Relaxed point defects in InTa7O19 (P-6c2)

Each is one defect in a periodic cell, named by the atoms that it adds and removes. Nearby atoms may have rearranged, and its site needn't be the most stable one. Unless it was free, the lattice is the bulk crystal's, which may come from another functional.

One interstitial Ag atom (AgIn6O114Ta42, charge -1), loosely relaxed in r2SCAN:
163
Lattice="9.2849 5.3606 0 0 10.7213 0 0 0 20.0114" pbc="T T T"
In 9.271 5.353 0.018
Ta 9.192 8.878 0.003
Ag 3.106 1.923 0.376
O 8.645 7.234 1.105
O 4.766 9.34 1.124
O 8.12 10.167 1.131
O 2.001 10.464 1.079
O 5.608 12.629 1.1
O 7.968 14.576 1.107
O 1.479 3.666 1.161
O 5.316 4.691 1.18
O 2.533 7.646 1.181
O 3.088 5.359 2.642
O 0.008 10.717 2.777
O 6.195 10.714 2.821
O 3.865 3.152 3.043
O 0.806 5.789 3.031
O 4.608 7.124 3.035
O 7.811 12.511 3.038
O 1.539 1.806 3.145
Ta 1.939 3.765 3.129
Ta 5.064 5.164 3.094
O 6.963 5.764 3.107
Ta 8.419 7.126 3.128
Ta 2.279 7.168 3.101
O 6.908 8.38 3.057
O 0.793 8.486 3.103
Ta 5.09 9.059 3.114
Ta 8.18 10.602 3.121
O 3.828 11.247 3.063
Ta 5.327 12.493 3.149
Ta 8.18 14.456 3.125
Ta 1.966 10.589 3.158
O 9.237 8.931 3.325
O 6.212 14.246 3.349
O 3.119 8.978 3.35
O 2.016 4.025 5.015
O 4.799 5.094 5.001
O 8.629 6.94 5.03
O 2.46 6.968 5.002
O 5.142 9.362 5.011
O 1.695 10.498 5.043
O 7.906 10.492 5.014
O 5.541 12.296 5.027
O 8.25 14.72 5.03
O 3.098 8.939 6.759
O 9.279 8.933 6.759
O 6.193 14.285 6.755
Ta 1.976 3.733 6.902
Ta 5.069 5.212 6.88
Ta 2.246 7.145 6.884
O 4.654 7.146 6.94
Ta 8.421 7.139 6.902
Ta 5.084 9.083 6.889
Ta 1.977 10.587 6.921
Ta 8.172 10.59 6.899
Ta 5.325 12.503 6.912
Ta 8.179 14.45 6.9
O 1.562 1.796 6.981
O 3.854 3.104 6.953
O 0.771 5.819 6.954
O 6.953 5.808 6.971
O 6.947 8.448 6.976
O 0.771 8.463 6.982
O 3.855 11.186 6.982
O 7.764 12.513 6.976
O -0.001 0 7.319
O 3.096 5.36 7.276
O 6.192 10.718 7.28
O 1.657 3.918 8.908
O 5.067 4.829 8.899
O 2.57 7.328 8.904
O 8.746 7.338 8.92
O 4.756 9.261 8.907
O 1.982 10.204 8.925
O 8.172 10.209 8.908
O 5.642 12.689 8.913
O 7.844 14.624 8.921
Ta 0 3.576 10.016
Ta 6.191 3.577 10.012
In 3.096 5.36 10.013
In 9.283 5.36 10.014
Ta 3.099 8.926 10.012
In 6.19 10.719 10.015
O 0.548 1.968 11.104
O 4.533 3.921 11.109
O 1.126 4.834 11.112
O 7.303 4.852 11.104
O 3.629 7.326 11.111
O 1.435 9.258 11.107
O 7.627 9.263 11.095
O 4.213 10.2 11.093
O 6.731 12.695 11.094
O 3.094 5.361 12.735
O 0.001 10.72 12.727
O 6.191 10.721 12.699
O 7.712 7.15 13.042
O 5.412 8.474 13.043
O 2.345 11.199 13.039
O 8.532 11.183 13.042
O 4.63 12.515 13.038
O 8.518 13.825 13.042
Ta 0.867 1.776 13.118
O 2.326 3.119 13.067
Ta 4.21 3.723 13.126
Ta 1.126 5.202 13.141
Ta 7.311 5.218 13.121
O 5.427 5.83 13.066
O 1.535 7.144 13.069
Ta 3.946 7.142 13.132
Ta 1.104 9.071 13.123
Ta 7.295 9.077 13.118
Ta 4.22 10.577 13.112
Ta 7.054 12.494 13.119
O 6.196 14.296 13.249
O 3.093 8.942 13.25
O 9.283 8.929 13.251
O 0.648 1.585 14.995
O 4.171 4.021 15.004
O 1.391 5.101 15.017
O 7.585 5.126 14.997
O 3.713 6.972 15.012
O 1.054 9.354 15.003
O 7.232 9.362 14.986
O 4.497 10.499 14.982
O 6.849 12.3 14.987
O 9.261 8.895 16.668
O 3.072 8.985 16.682
O 6.236 14.291 16.671
Ta 0.881 1.782 16.886
Ta 4.245 3.756 16.903
Ta 1.122 5.168 16.924
Ta 7.304 5.221 16.889
Ta 3.911 7.163 16.91
O 5.391 8.485 16.904
Ta 1.098 9.061 16.901
Ta 7.286 9.068 16.888
Ta 4.227 10.592 16.879
O 8.53 11.162 16.917
O 4.661 12.529 16.893
Ta 7.055 12.486 16.894
O 2.326 3.163 16.976
O 5.385 5.787 16.969
O 1.573 7.132 16.983
O 7.649 7.141 16.964
O 2.376 11.266 16.96
O 8.545 13.783 16.964
O 0.001 0.003 17.183
O 6.191 10.715 17.235
O 3.094 5.367 17.378
O 4.745 3.725 18.844
O 0.874 4.693 18.844
O 3.662 7.633 18.838
O 0.516 1.913 18.894
O 7.359 4.815 18.883
O 7.503 9.208 18.908
O 1.415 9.34 18.903
O 4.22 10.407 18.928
O 6.84 12.599 18.92
In 3.098 5.382 20.006
Ta 3.098 9.03 20.004
In 6.205 10.707 19.988
Ta 6.283 14.249 20.002

One interstitial Ag atom (AgIn6O114Ta42, atomic moments summing to 0.8 μB), loosely relaxed in r2SCAN:
163
Lattice="9.2849 5.3606 0 0 10.7213 0 0 0 20.0114" pbc="T T T"
In 9.267 5.353 0.009
Ta 9.234 8.902 0
Ag 3.109 1.822 0.443
O 1.618 3.723 1.1
O 5.199 4.765 1.129
O 8.699 7.277 1.097
O 2.539 7.514 1.136
O 4.758 9.311 1.119
O 8.149 10.18 1.12
O 2.007 10.396 1.072
O 5.576 12.647 1.093
O 7.902 14.594 1.1
O 3.086 5.36 2.612
O 0.005 10.718 2.739
O 6.196 10.715 2.789
O 0.807 5.793 3.041
O 6.912 8.38 3.044
O 7.81 12.516 3.031
O 1.543 1.807 3.106
O 3.864 3.154 3.061
Ta 1.949 3.765 3.134
Ta 5.059 5.172 3.099
O 6.959 5.767 3.077
O 4.607 7.123 3.053
Ta 8.42 7.127 3.122
Ta 2.277 7.163 3.106
O 0.793 8.49 3.07
Ta 5.096 9.056 3.114
Ta 8.183 10.61 3.118
O 3.824 11.244 3.052
Ta 8.177 14.46 3.121
Ta 1.961 10.582 3.154
Ta 5.321 12.491 3.151
O 9.251 8.933 3.259
O 3.114 8.969 3.293
O 6.203 14.254 3.286
O 2.017 4.025 5.009
O 4.797 5.093 4.996
O 2.463 6.966 4.997
O 8.639 6.956 5.012
O 5.128 9.366 5.002
O 1.698 10.489 5.029
O 7.913 10.478 5.002
O 5.552 12.307 5.02
O 8.231 14.72 5.014
O 3.097 8.938 6.749
O 9.282 8.933 6.749
O 6.191 14.286 6.749
Ta 1.977 3.731 6.905
Ta 5.071 5.214 6.882
Ta 2.244 7.147 6.886
O 4.655 7.147 6.942
Ta 8.422 7.141 6.897
Ta 5.083 9.083 6.888
Ta 1.978 10.585 6.918
Ta 8.173 10.59 6.896
Ta 5.325 12.505 6.913
Ta 8.177 14.45 6.896
O 1.563 1.794 6.97
O 3.853 3.103 6.953
O 0.771 5.82 6.953
O 6.954 5.811 6.954
O 6.947 8.449 6.962
O 0.768 8.464 6.966
O 3.855 11.187 6.97
O 7.765 12.513 6.964
O 3.096 5.36 7.267
O 9.284 5.361 7.296
O 6.192 10.718 7.267
O 1.656 3.92 8.906
O 5.067 4.829 8.897
O 2.571 7.331 8.901
O 8.751 7.338 8.91
O 4.751 9.269 8.902
O 1.977 10.2 8.917
O 8.168 10.201 8.902
O 5.652 12.689 8.909
O 7.842 14.632 8.912
In -0.001 0 10.012
Ta 6.192 3.578 10.011
In 3.096 5.362 10.013
Ta 3.098 8.929 10.012
Ta 9.283 8.937 10.015
In 6.191 10.718 10.014
O 0.538 1.968 11.108
O 4.535 3.923 11.111
O 1.125 4.833 11.114
O 7.308 4.845 11.109
O 3.627 7.328 11.113
O 1.439 9.267 11.113
O 7.63 9.27 11.104
O 4.216 10.197 11.102
O 6.726 12.696 11.103
O 3.094 5.362 12.744
O 0.001 10.72 12.739
O 6.191 10.722 12.719
Ta 0.866 1.778 13.119
O 2.327 3.118 13.066
Ta 4.209 3.722 13.123
Ta 1.125 5.205 13.137
Ta 7.31 5.218 13.122
O 5.428 5.833 13.067
O 1.532 7.145 13.068
Ta 3.949 7.143 13.129
O 7.712 7.15 13.052
O 5.415 8.476 13.057
Ta 1.105 9.072 13.126
Ta 7.297 9.079 13.121
Ta 4.219 10.576 13.116
O 2.345 11.201 13.051
O 8.529 11.185 13.057
O 4.629 12.514 13.053
Ta 7.052 12.497 13.123
O 8.518 13.826 13.054
O -0.001 3.571 13.26
O 6.194 3.576 13.258
O 3.093 8.941 13.259
O 0.638 1.596 15.003
O 4.169 4.022 15.009
O 1.393 5.103 15.022
O 7.581 5.113 15.005
O 3.711 6.972 15.016
O 1.067 9.358 15.014
O 7.248 9.362 15.001
O 4.491 10.486 14.998
O 6.839 12.315 15.003
O 9.269 8.904 16.728
O 3.074 8.977 16.744
O 6.224 14.295 16.732
Ta 0.891 1.779 16.885
Ta 4.238 3.757 16.898
Ta 1.125 5.175 16.917
Ta 7.303 5.231 16.888
Ta 3.916 7.159 16.903
O 5.391 8.485 16.937
Ta 1.089 9.054 16.902
Ta 7.289 9.073 16.892
Ta 4.229 10.588 16.885
O 8.53 11.164 16.947
O 4.662 12.53 16.929
Ta 7.049 12.487 16.898
O 2.326 3.168 16.958
O 5.384 5.79 16.956
O 1.571 7.131 16.967
O 7.648 7.146 16.969
O 2.384 11.27 16.972
O 8.539 13.783 16.973
O 0.002 0.003 17.222
O 6.192 10.715 17.269
O 3.094 5.37 17.403
O 0.541 1.937 18.899
O 4.612 3.791 18.899
O 0.993 4.77 18.898
O 7.325 4.827 18.891
O 3.661 7.494 18.885
O 7.567 9.227 18.913
O 1.421 9.308 18.911
O 4.218 10.335 18.932
O 6.788 12.641 18.927
In 3.102 5.367 19.994
Ta 3.099 8.979 20.002
In 6.207 10.705 19.994
Ta 6.241 14.273 20.001

One interstitial Ag atom (AgIn6O114Ta42, charge +2, atomic moments summing to 0.9 μB), loosely relaxed in r2SCAN:
163
Lattice="9.2849 5.3606 0 0 10.7213 0 0 0 20.0114" pbc="T T T"
In 9.278 5.397 0.04
In 3.115 5.259 0.079
Ag 3.562 11.835 0.775
O 2.074 10.37 1.022
O 1.696 3.821 1.093
O 5.085 4.783 1.117
O 2.463 7.45 1.077
O 8.739 7.359 1.081
O 4.63 9.125 1.067
O 8.211 10.207 1.07
O 5.508 12.694 1.051
O 7.713 14.524 1.141
O 3.044 5.334 2.65
O 9.245 5.356 2.572
O 6.187 10.705 2.612
O 3.851 3.023 3.038
O 0.679 5.946 3.001
O 4.622 7.13 3.019
O 6.926 8.43 3.005
O 0.765 8.571 3.048
Ta 5.05 9.07 3.02
O 3.85 11.136 2.976
O 1.529 1.728 3.057
Ta 2.01 3.63 3.125
Ta 5.041 5.226 3.103
O 6.953 5.773 3.055
Ta 2.214 7.146 3.063
Ta 8.404 7.159 3.1
Ta 8.177 10.592 3.081
O 7.648 12.53 3.062
Ta 8.105 14.492 3.123
O 0.01 3.586 3.232
Ta 1.88 10.476 3.175
Ta 5.411 12.482 3.188
O 3.074 8.921 3.288
O 6.139 3.571 3.354
O 5.094 9.365 4.942
O 2.035 4.009 4.977
O 4.737 5.123 4.985
O 8.634 6.941 4.974
O 2.402 6.951 4.965
O 1.68 10.506 5.024
O 7.867 10.463 4.961
O 5.51 12.23 5.023
O 8.235 14.738 5.001
O 6.191 3.576 6.672
O 3.041 8.947 6.714
O 9.272 8.898 6.696
Ta 5.033 9.098 6.821
O 3.865 3.129 6.944
Ta 1.961 3.752 6.879
Ta 5.05 5.214 6.872
O 0.756 5.758 6.921
Ta 2.222 7.131 6.853
Ta 8.377 7.128 6.873
O 4.611 7.161 6.908
O 6.937 8.491 6.907
Ta 8.135 10.53 6.855
Ta 1.987 10.632 6.942
Ta 5.342 12.525 6.935
O 7.695 12.474 6.936
Ta 8.181 14.404 6.893
O 1.603 1.809 6.972
O 6.902 5.857 6.952
O 0.706 8.365 6.981
O 3.869 11.18 6.956
O 9.272 16.071 7.243
O 3.08 5.365 7.305
O 6.165 10.703 7.311
O 1.637 3.895 8.893
O 5.081 4.817 8.891
O 2.55 7.341 8.901
O 8.748 7.332 8.879
O 4.702 9.252 8.881
O 1.955 10.193 8.908
O 8.169 10.166 8.885
O 5.644 12.711 8.912
O 7.814 14.631 8.882
In 6.183 10.693 9.94
Ta 0.004 3.569 9.993
Ta 6.185 3.582 10.036
In 3.095 5.353 9.981
Ta 3.1 8.896 10.008
In 9.279 16.075 9.996
O 0.519 1.949 11.106
O 4.528 3.931 11.116
O 1.145 4.821 11.11
O 7.344 4.842 11.11
O 3.643 7.304 11.117
O 1.436 9.274 11.124
O 7.62 9.287 11.114
O 4.261 10.197 11.112
O 6.728 12.659 11.106
O 3.105 5.358 12.802
O 0.016 10.718 12.813
O 6.205 10.715 12.847
O 5.435 8.432 13.046
O 2.348 11.195 13.047
O 8.575 11.241 13.029
Ta 0.878 1.789 13.103
O 2.336 3.12 13.077
Ta 4.224 3.724 13.141
Ta 1.129 5.206 13.124
Ta 7.326 5.19 13.133
O 5.423 5.802 13.129
Ta 3.944 7.135 13.143
O 7.715 7.122 13.055
O 1.576 7.152 13.08
Ta 7.288 9.033 13.09
Ta 1.139 9.083 13.132
Ta 4.226 10.585 13.096
O 4.613 12.506 13.079
Ta 7.087 12.491 13.103
O 8.543 13.849 13.101
O 3.12 8.943 13.185
O 9.28 8.933 13.245
O 6.209 14.28 13.174
O 0.65 1.597 15.002
O 4.265 3.941 15.04
O 1.376 5.103 15.018
O 7.546 5.06 15.035
O 7.311 9.374 14.993
O 4.377 10.363 15.042
O 6.835 12.413 15.019
O 3.734 7.138 15.074
O 1.236 9.293 15.071
O 0.083 3.592 16.783
Ta 0.85 1.747 16.87
Ta 4.163 3.603 16.911
Ta 7.352 5.214 16.905
Ta 1.132 5.291 16.895
Ta 4.029 7.095 16.94
O 7.803 7.169 16.927
O 5.414 8.569 16.934
Ta 1.149 9.118 16.948
Ta 7.377 9.103 16.851
Ta 4.288 10.49 16.903
O 2.329 11.031 16.933
O 8.545 11.221 16.946
O 4.711 12.427 16.94
Ta 7.053 12.53 16.886
O 2.399 2.916 16.989
O 6.174 3.609 16.986
O 5.542 5.966 17.008
O 1.564 7.19 16.971
O 8.524 13.889 16.955
O 3.131 5.31 17.128
O 0.012 10.725 17.33
O 6.255 10.72 17.302
O 3.151 8.889 17.507
O 0.606 1.958 18.919
O 4.447 3.862 18.927
O 1.193 4.832 18.892
O 7.686 9.251 18.883
O 7.344 4.934 18.974
O 3.725 7.064 19.013
O 6.813 12.682 18.955
O 1.261 9.213 19.067
O 4.301 10.439 19.063
Ta 3.094 8.796 19.783
Ta 6.217 3.609 19.919
In 6.363 10.729 19.946
Ta 0.043 3.548 19.966

One interstitial S atom (In6O114STa42, charge -2), loosely relaxed in r2SCAN:
163
Lattice="9.2849 5.3606 0 0 10.7213 0 0 0 20.0114" pbc="T T T"
Ta 0.043 3.604 0.035
Ta 6.307 3.647 0.032
Ta 3.02 8.858 0.02
In 6.162 10.517 0.031
S 4.586 12.362 0.519
O 2.529 7.212 1.044
O 8.066 14.999 0.995
O 1.698 3.902 1.083
O 5.09 4.84 1.13
O 8.794 7.359 1.136
O 4.69 9.119 1.093
O 1.964 10.216 1.102
O 8.235 10.184 1.139
O 6.814 13.252 1.622
O 6.195 10.751 2.626
O 3.09 5.348 2.711
O 0.65 8.201 2.764
Ta 8.177 14.241 2.917
O 9.271 16.045 2.933
O 1.73 1.825 2.986
O 6.815 5.971 2.958
Ta 5.421 12.602 3.01
O 3.922 3.174 3.064
Ta 1.959 3.771 3.134
Ta 5.047 5.202 3.145
O 0.792 5.663 3.106
Ta 2.236 7.096 3.106
Ta 8.332 7.089 3.082
O 4.533 7.178 3.12
O 6.918 8.551 3.07
Ta 4.986 9.154 3.123
Ta 2.011 10.684 3.086
O 3.94 11.083 3.149
O 2.973 8.93 3.193
Ta 8.12 10.479 3.196
O 0.002 3.474 3.266
O 7.8 12.366 3.536
O 6.225 3.666 3.586
O 8.34 14.638 4.908
O 2.004 3.964 5.033
O 4.665 5.189 5.03
O 2.356 6.992 5.008
O 8.591 7.008 5
O 5.071 9.304 5.027
O 1.762 10.469 4.995
O 5.419 12.257 4.951
O 7.869 10.236 5.077
O 6.16 3.556 6.647
Ta 8.147 14.461 6.729
O 3.077 8.907 6.8
Ta 5.335 12.469 6.799
O 7.694 12.494 6.846
Ta 1.98 3.692 6.918
Ta 5.031 5.188 6.879
O 6.945 5.759 6.881
Ta 2.193 7.136 6.908
Ta 8.397 7.123 6.872
O 9.274 8.909 6.876
Ta 5.06 9.052 6.912
Ta 1.969 10.562 6.869
Ta 8.146 10.574 6.912
O 1.565 1.769 6.956
O 3.858 3.101 6.969
O 0.72 5.824 6.976
O 4.638 7.124 6.998
O 0.735 8.449 6.982
O 6.911 8.394 7.018
O 3.842 11.161 6.979
O 9.264 16.067 7.24
O 3.052 5.347 7.292
O 6.169 10.693 7.261
O 1.664 3.891 8.938
O 5.065 4.832 8.893
O 2.523 7.314 8.928
O 8.724 7.274 8.923
O 4.734 9.269 8.926
O 1.941 10.192 8.905
O 8.114 10.208 8.925
O 5.647 12.683 8.873
O 7.809 14.593 8.852
Ta 6.19 14.266 9.949
In 9.233 16.025 9.931
In 3.093 5.341 10.029
Ta 3.069 8.935 10.003
Ta 9.258 8.916 9.988
In 6.154 10.743 10.014
O 0.523 2.003 11.114
O 4.521 3.907 11.092
O 1.06 4.832 11.107
O 7.318 4.824 11.077
O 3.618 7.345 11.103
O 1.412 9.268 11.103
O 7.617 9.254 11.115
O 4.183 10.207 11.111
O 6.703 12.682 11.099
O 3.069 5.367 12.697
O 9.271 5.369 12.724
O 6.166 10.724 12.72
O 2.303 3.128 13.037
O 5.41 5.839 13.024
O 7.691 7.165 13.02
O 2.333 11.216 13.049
O 8.498 11.181 13.043
O 8.496 13.823 13.04
Ta 0.85 1.786 13.092
Ta 4.191 3.731 13.115
Ta 1.096 5.208 13.114
Ta 7.295 5.226 13.091
O 1.506 7.149 13.053
Ta 3.93 7.146 13.121
O 5.397 8.488 13.074
Ta 1.077 9.076 13.111
Ta 7.285 9.089 13.114
Ta 4.201 10.576 13.135
O 4.617 12.517 13.06
Ta 7.017 12.504 13.133
O 6.178 3.59 13.238
O 3.067 8.946 13.256
O 9.264 8.933 13.299
O 0.631 1.61 14.996
O 4.126 4.005 14.984
O 1.343 5.135 15.002
O 7.588 5.162 14.961
O 3.696 6.945 14.979
O 1.029 9.408 14.98
O 7.241 9.406 15.01
O 4.483 10.491 15.013
O 6.793 12.331 15.002
O 6.139 3.634 16.647
O 3.06 8.898 16.62
O 0.015 3.618 16.765
Ta 0.834 1.802 16.868
Ta 4.17 3.704 16.909
Ta 7.309 5.236 16.869
Ta 1.087 5.286 16.892
O 5.488 5.958 16.877
Ta 3.994 7.157 16.877
O 7.769 7.205 16.916
O 5.415 8.554 16.91
Ta 1.089 9.114 16.876
Ta 7.318 9.15 16.894
Ta 4.197 10.533 16.915
O 8.438 11.18 16.935
Ta 6.979 12.555 16.93
O 8.461 13.92 16.852
O 2.342 3.042 16.956
O 1.385 7.185 16.979
O 2.311 11.149 16.955
O 4.66 12.498 16.985
O 3.07 5.384 17.129
O 9.278 5.394 17.331
O 6.161 10.753 17.445
O 4.547 4.081 18.818
O 7.223 4.963 18.843
O 3.593 7.273 18.841
O 4.055 9.947 18.805
O 6.9 12.959 18.845
O 0.561 2.003 18.911
O 1.128 4.857 18.882
O 1.393 9.227 18.893
O 7.621 9.237 18.945
In 0.095 0.1 19.894
In 3.143 5.326 19.999

One interstitial S atom (In6O114STa42), loosely relaxed in r2SCAN:
163
Lattice="9.2849 5.3606 0 0 10.7213 0 0 0 20.0114" pbc="T T T"
Ta 0.108 3.517 0.007
Ta 2.885 8.721 0.13
O 1.725 3.855 1.102
O 5.05 4.952 1.087
O 2.338 7.146 1.106
O 8.781 7.293 1.119
O 4.468 8.961 1.146
O 8.357 10.249 1.097
O 7.854 14.727 1.148
O 1.816 10.105 1.164
O 5.732 12.99 1.156
O 6.157 10.705 2.492
O 3.072 5.335 2.77
O 9.258 5.347 2.887
O 6.841 5.942 3.022
O 6.931 8.559 3.047
O 3.908 11.109 3.042
O 1.671 1.789 3.055
O 3.89 3.12 3.05
Ta 5.037 5.207 3.12
Ta 8.342 7.114 3.121
O 4.551 7.154 3.126
O 0.664 8.283 3.069
Ta 4.983 9.113 3.064
Ta 8.113 10.487 3.142
Ta 1.97 10.627 3.145
O 7.649 12.443 3.064
Ta 5.368 12.519 3.083
Ta 8.192 14.371 3.119
Ta 1.968 3.731 3.155
O 0.748 5.71 3.167
Ta 2.215 7.085 3.207
O 9.273 8.862 3.228
O 6.214 3.613 3.338
O 2.982 8.916 3.299
O 2.019 3.969 5.035
O 4.766 5.121 5.021
O 8.604 6.987 5.005
O 5.069 9.35 4.978
O 7.854 10.436 5.012
O 1.696 10.47 5.023
O 5.54 12.308 4.975
O 8.217 14.717 5.005
O 2.421 6.925 5.071
O 6.17 3.575 6.744
O 3.067 8.924 6.789
O 9.272 8.932 6.758
Ta 1.976 3.714 6.926
Ta 5.051 5.234 6.889
Ta 8.401 7.147 6.896
Ta 5.051 9.096 6.863
Ta 1.962 10.585 6.909
Ta 8.147 10.574 6.908
O 3.849 11.173 6.93
Ta 5.324 12.503 6.862
O 7.728 12.505 6.932
Ta 8.155 14.451 6.876
O 1.554 1.787 6.989
O 3.843 3.087 6.965
O 0.736 5.816 6.997
O 6.936 5.82 6.954
Ta 2.203 7.14 6.955
O 4.644 7.157 6.976
O 0.734 8.45 6.99
O 6.929 8.464 6.962
O 3.078 5.353 7.315
O 9.264 5.362 7.264
O 6.168 10.719 7.257
O 1.637 3.901 8.926
O 5.069 4.841 8.907
O 2.54 7.325 8.946
O 8.726 7.334 8.912
O 4.735 9.296 8.901
O 1.956 10.213 8.911
O 8.131 10.199 8.906
O 5.649 12.692 8.888
O 7.837 14.621 8.897
Ta 6.188 3.574 9.976
In 3.093 5.368 10.031
In 9.28 5.361 10.009
Ta 3.1 8.948 10.023
Ta 9.266 8.938 10.017
In 6.173 10.729 9.99
O 0.533 1.994 11.106
O 4.528 3.91 11.093
O 7.312 4.849 11.086
O 1.099 4.858 11.102
O 3.654 7.369 11.11
O 1.451 9.292 11.111
O 7.615 9.289 11.121
O 4.221 10.226 11.111
O 6.716 12.688 11.092
O 0.003 0.024 12.716
O 3.096 5.386 12.691
O 6.191 10.741 12.762
O 2.322 3.147 13.05
O 5.431 5.846 13.027
O 7.724 7.171 13.05
O 8.54 11.219 13.035
O 8.525 13.854 13.032
Ta 0.859 1.804 13.117
Ta 4.209 3.741 13.094
Ta 1.127 5.232 13.115
Ta 7.31 5.234 13.095
O 1.546 7.17 13.071
Ta 3.954 7.16 13.135
O 5.428 8.483 13.077
Ta 1.114 9.104 13.135
Ta 7.296 9.097 13.131
Ta 4.216 10.601 13.113
O 2.342 11.222 13.057
O 4.615 12.533 13.05
Ta 7.066 12.523 13.092
O 6.198 3.591 13.226
O 3.103 8.963 13.249
O 9.281 8.958 13.27
O 0.649 1.623 14.998
O 4.207 4.069 14.973
O 1.392 5.126 14.998
O 7.562 5.155 14.984
O 3.739 6.983 15.01
O 1.07 9.407 14.995
O 7.259 9.404 15.028
O 4.495 10.476 15.007
O 6.855 12.357 14.987
O 0.034 3.589 16.735
O 3.072 8.946 16.702
O 6.213 3.656 16.798
Ta 4.231 3.761 16.849
O 4.74 12.553 16.799
Ta 0.912 1.804 16.877
O 2.384 3.109 16.931
Ta 1.123 5.235 16.881
Ta 7.337 5.291 16.869
O 5.454 5.91 16.95
Ta 3.965 7.183 16.907
Ta 1.084 9.073 16.901
Ta 7.331 9.146 16.913
Ta 4.241 10.589 16.864
Ta 7.011 12.548 16.866
O 8.505 13.852 16.86
O 1.474 7.156 16.955
O 7.711 7.217 16.962
O 5.409 8.562 16.983
O 2.401 11.25 16.962
O 8.48 11.168 16.962
O 0.025 0.04 17.204
O 3.101 5.387 17.186
O 6.179 10.765 17.439
O 3.907 9.988 18.846
O 0.601 1.947 18.9
O 4.545 3.956 18.876
O 1.188 4.8 18.885
O 7.369 4.983 18.909
O 3.533 7.266 18.896
O 1.285 9.219 18.91
O 7.763 9.277 18.919
O 6.927 12.89 18.911
S 4.325 11.389 19.712
Ta 6.221 3.713 19.974
In 3.097 5.298 20.001
In 9.275 5.363 20.003
In 6.689 10.947 19.991

One interstitial S atom (In6O114STa42, charge +2), loosely relaxed in r2SCAN:
163
Lattice="9.2849 5.3606 0 0 10.7213 0 0 0 20.0114" pbc="T T T"
Ta 3.196 8.886 0.037
Ta 6.113 14.232 0.043
In 9.279 15.34 0.017
Ta 0.103 4.218 0.2
O 8.664 6.474 0.944
O 1.942 4.132 0.978
O 8.118 10.733 1.029
O 5.108 4.869 1.134
O 4.81 9.247 1.108
O 5.575 12.626 1.102
O 2.657 7.265 1.15
O 1.964 10.023 1.152
O 7.814 14.349 1.169
O 0.011 3.466 2.327
O 6.17 10.659 2.76
O 3.157 5.343 2.915
O 0.051 10.554 2.907
O 1.451 1.738 3.036
O 3.782 2.962 3.001
Ta 2.022 3.685 3.029
O 4.889 7.146 3.023
O 0.647 8.213 3.018
Ta 5.14 5.259 3.137
O 0.763 5.605 3.095
O 7.07 5.751 3.112
Ta 8.549 7.041 3.144
Ta 2.153 7.06 3.123
O 7.106 8.505 3.071
Ta 8.122 10.447 3.142
Ta 2.032 10.516 3.149
O 3.861 11.122 3.073
Ta 5.087 9.049 3.157
Ta 5.351 12.45 3.158
O 7.643 12.396 3.235
O 6.144 14.258 3.22
Ta 8.126 14.34 3.205
O 3.099 8.828 3.256
O 1.844 3.855 4.918
O 4.877 5.07 5.013
O 2.446 6.97 4.999
O 8.697 7.122 4.975
O 5.131 9.319 5.019
O 8.044 10.292 5.001
O 1.761 10.405 5.015
O 5.493 12.324 5.039
O 8.175 14.649 5.062
Ta 1.965 3.734 6.847
O 3.111 8.922 6.768
O 6.2 14.26 6.844
O 1.549 1.778 6.936
O 3.837 3.097 6.921
Ta 5.088 5.195 6.904
O 0.788 5.77 6.921
O 6.969 5.81 6.94
Ta 2.251 7.13 6.891
Ta 8.443 7.118 6.945
O 9.278 8.908 6.894
Ta 5.095 9.045 6.931
Ta 1.991 10.578 6.921
Ta 8.171 10.563 6.929
Ta 5.301 12.493 6.942
O 4.661 7.122 6.968
O 0.768 8.418 6.999
O 6.954 8.419 6.989
O 3.84 11.19 7.026
O 7.794 12.472 6.968
Ta 8.19 14.405 6.956
O 3.099 5.337 7.204
O 0.008 10.695 7.225
O 6.191 10.702 7.199
O 1.684 3.913 8.896
O 5.049 4.834 8.911
O 2.583 7.3 8.907
O 8.752 7.281 8.93
O 4.77 9.268 8.918
O 1.956 10.18 8.908
O 8.153 10.215 8.917
O 5.668 12.658 8.937
O 7.867 14.647 8.942
Ta 0.026 3.584 9.984
Ta 6.191 3.593 10.037
In 3.106 5.352 10.016
Ta 3.098 8.928 9.997
In 6.192 10.737 10.085
In 9.274 16.068 10.071
O 0.554 2.004 11.118
O 4.547 3.928 11.136
O 1.121 4.838 11.107
O 7.29 4.852 11.143
O 3.632 7.348 11.118
O 1.441 9.274 11.115
O 7.671 9.281 11.114
O 4.19 10.198 11.106
O 6.738 12.748 11.134
O 0.002 0.022 12.721
O 3.105 5.386 12.745
O 6.187 10.749 12.681
O 1.501 7.178 13.049
O 5.441 8.5 13.046
Ta 0.854 1.812 13.096
O 2.329 3.117 13.051
Ta 4.198 3.734 13.144
Ta 1.123 5.247 13.11
O 5.464 5.867 13.083
Ta 3.995 7.163 13.106
O 7.759 7.174 13.093
Ta 1.122 9.098 13.115
Ta 7.317 9.111 13.12
Ta 4.209 10.598 13.114
O 2.327 11.207 13.054
O 8.52 11.216 13.061
O 4.627 12.532 13.056
Ta 7.046 12.531 13.137
O 8.503 13.881 13.1
Ta 7.329 5.223 13.178
O 0.016 3.605 13.308
O 6.181 3.61 13.328
O 3.101 8.945 13.294
O 0.665 1.636 15.045
O 4.095 4.005 15.043
O 1.441 5.148 14.993
O 3.789 6.973 15.008
O 1.052 9.456 15.007
O 7.249 9.454 14.991
O 4.458 10.51 15
O 6.78 12.375 15.01
O 7.614 5.182 15.08
O 6.137 3.636 16.739
O 9.273 9.069 16.736
O 1.542 7.249 16.848
O 3.123 8.96 16.761
Ta 0.748 1.858 16.868
Ta 4.132 3.679 16.916
Ta 1.139 5.346 16.851
Ta 4.011 7.176 16.867
Ta 1.153 9.215 16.872
Ta 7.3 9.209 16.88
Ta 4.199 10.597 16.881
O 8.554 11.345 16.876
Ta 7.088 12.607 16.872
Ta 7.324 5.248 16.964
O 7.834 7.228 16.965
O 5.451 8.55 16.958
O 2.235 11.151 16.963
O 4.456 12.532 16.978
O 8.516 14.002 16.967
O 2.225 3.144 17.137
O 5.533 5.972 17.052
O 6.16 10.841 17.163
O 3.12 5.407 17.303
O 0.006 0.107 17.613
O 7.608 9.595 18.847
O 4.523 3.916 18.918
O 1.059 5.24 18.921
O 3.743 7.351 18.918
O 1.505 9.062 18.917
O 4.202 10.225 18.914
O 6.653 12.715 18.855
O 7.272 4.688 18.964
O 0.253 2.465 19.088
In 3.275 5.46 19.932
S 8.106 7.517 19.886
In 6.117 10.815 19.946
